Relaxed point defects in MoRh18Zn10B8 (P4/mbm)

Each is one defect in a periodic cell, named by the atoms that it adds and removes. Nearby atoms may have rearranged, and its site needn't be the most stable one. Unless it was free, the lattice is the bulk crystal's, which may come from another functional.

One interstitial H atom (B32HMo4Rh72Zn40), relaxed in r2SCAN with the lattice free:
149
Lattice="0 0 -5.6894 -17.8349 0.1048 8.5341 17.7303 17.7533 -17.0682" pbc="T T T"
B 14.61 15.589 -19.919
Rh 12.938 15.908 -18.492
Rh 15.508 16.919 -18.492
Zn 12.877 13.738 -17.065
B 9.607 14.887 -17.069
B 14.61 15.589 -17.065
Zn 7.884 16.925 -17.068
B 11.727 17.009 -17.07
Rh 9.716 11.059 -15.647
Rh 10.7 13.663 -15.647
Rh 8.063 14.677 -15.647
Rh 12.96 15.921 -15.647
Rh 10.154 16.463 -15.647
Rh 15.559 16.9 -15.647
Rh 5.683 16.991 -15.647
B 11.033 12.007 -14.225
Zn 8.091 12.421 -14.223
Zn 12.877 13.738 -14.229
Zn 5.93 14.83 -14.219
B 9.607 14.887 -14.225
Zn 7.884 16.925 -14.226
B 11.727 17.009 -14.224
Zn 3.313 17.221 -14.217
Rh 7.003 10.066 -12.802
Rh 9.718 11.058 -12.802
Rh 5.911 12.668 -12.802
Rh 10.699 13.662 -12.802
Rh 8.064 14.678 -12.802
Rh 3.778 14.902 -12.802
Rh 1.24 16.011 -12.802
H -0.483 16.453 -12.802
Rh 10.149 16.465 -12.802
Rh 5.689 16.997 -12.802
Zn 5.507 8.326 -11.381
B 2.864 9.558 -11.38
B 5.804 11.12 -11.379
B 0.61 11.807 -11.381
B 11.033 12.007 -11.379
Zn 8.091 12.421 -11.382
Zn 3.683 12.615 -11.384
Zn -0.483 14.362 -11.354
B 2.275 14.715 -11.385
Zn 5.93 14.83 -11.385
Zn 3.313 17.221 -11.388
Mo -0.186 17.725 -11.216
Rh 5.14 6.081 -9.958
Rh 3.045 8.024 -9.958
Rh 7.002 10.064 -9.958
Rh 1.361 10.316 -9.958
Rh 4.233 10.463 -9.958
Rh -0.927 12 -9.958
Rh 5.918 12.667 -9.958
Rh 1.546 13.194 -9.958
Rh -2.692 14.242 -9.958
Rh 3.799 14.866 -9.958
Rh 1.304 15.992 -9.958
Mo -0.186 17.725 -8.699
Zn -0.483 14.362 -8.561
Zn 2.994 5.869 -8.535
Zn 0.846 8.019 -8.535
Zn 5.507 8.326 -8.535
B 2.864 9.558 -8.535
Zn -0.963 9.815 -8.534
B 5.804 11.12 -8.536
B 0.61 11.807 -8.534
Zn -3.127 12.011 -8.537
Zn 3.683 12.615 -8.531
B 2.275 14.715 -8.531
Rh 2.792 3.723 -7.113
Rh -1.602 4.656 -7.113
Rh 0.841 5.829 -7.113
Rh 5.141 6.079 -7.113
Rh -4.367 7.36 -7.113
Rh -1.471 7.512 -7.113
Rh 3.044 8.023 -7.113
Rh -3.155 9.808 -7.113
Rh 1.363 10.317 -7.113
Rh 4.233 10.461 -7.113
Rh -5.344 11.573 -7.113
Rh -0.926 12.004 -7.113
Rh 1.54 13.203 -7.113
Rh -2.686 14.226 -7.113
B -2.252 3.091 -5.674
Zn 0.546 3.357 -5.684
Zn -3.745 5.217 -5.691
Zn 2.994 5.869 -5.691
B -0.695 6.019 -5.693
B -5.852 6.582 -5.69
Zn 0.846 8.019 -5.691
B -2.967 8.276 -5.691
Mo -8.777 9.075 -5.691
Zn -5.635 9.38 -5.689
Zn -0.963 9.815 -5.692
Zn -3.127 12.011 -5.689
Rh -1.192 1.866 -4.268
Rh -3.803 2.972 -4.268
Rh 2.785 3.727 -4.268
Rh -1.598 4.647 -4.268
Rh -6.007 5.072 -4.268
Rh 0.838 5.83 -4.268
Rh -10.103 7.224 -4.268
Rh -4.367 7.359 -4.268
Rh -1.472 7.508 -4.268
Rh -7.163 7.577 -4.268
Rh -3.154 9.807 -4.268
Rh -5.343 11.578 -4.268
Zn -3.538 0.8 -2.86
B -2.252 3.091 -2.862
Zn 0.546 3.357 -2.852
Zn -5.951 2.932 -2.843
Zn -3.745 5.217 -2.845
Zn -8.355 5.557 -2.846
B -11.162 5.99 -2.845
B -0.695 6.019 -2.843
B -5.852 6.582 -2.846
B -2.967 8.276 -2.846
Mo -8.777 9.075 -2.845
Zn -5.635 9.38 -2.847
Rh -5.791 0.797 -1.424
Rh -10.393 1.535 -1.424
Rh -1.213 1.907 -1.424
Rh -3.797 2.972 -1.424
Rh -8.106 3.178 -1.424
Rh -10.536 4.428 -1.424
Rh -6.006 5.073 -1.424
Rh -10.102 7.222 -1.424
Rh -7.163 7.576 -1.424
B -11.875 0.78 0.002
Zn -3.538 0.8 0.013
Zn -8.04 0.979 -0.002
Zn -5.951 2.932 -0.004
B -9.645 3.019 0
Zn -12.735 3.887 -0.003
Zn -8.355 5.557 -0.001
B -11.162 5.99 -0.002
Rh -5.797 0.802 1.421
Rh -15.983 1.217 1.421
Rh -10.386 1.53 1.421
Rh -13.244 1.704 1.421
Rh -8.104 3.177 1.421
Rh -10.534 4.427 1.421
B -11.875 0.78 2.841
Zn -8.04 0.979 2.844
B -9.645 3.019 2.843
Zn -12.735 3.887 2.845
B -14.829 2.304 2.859
Rh -16.056 1.207 4.266
Rh -13.266 1.692 4.266
B -14.829 2.304 5.673
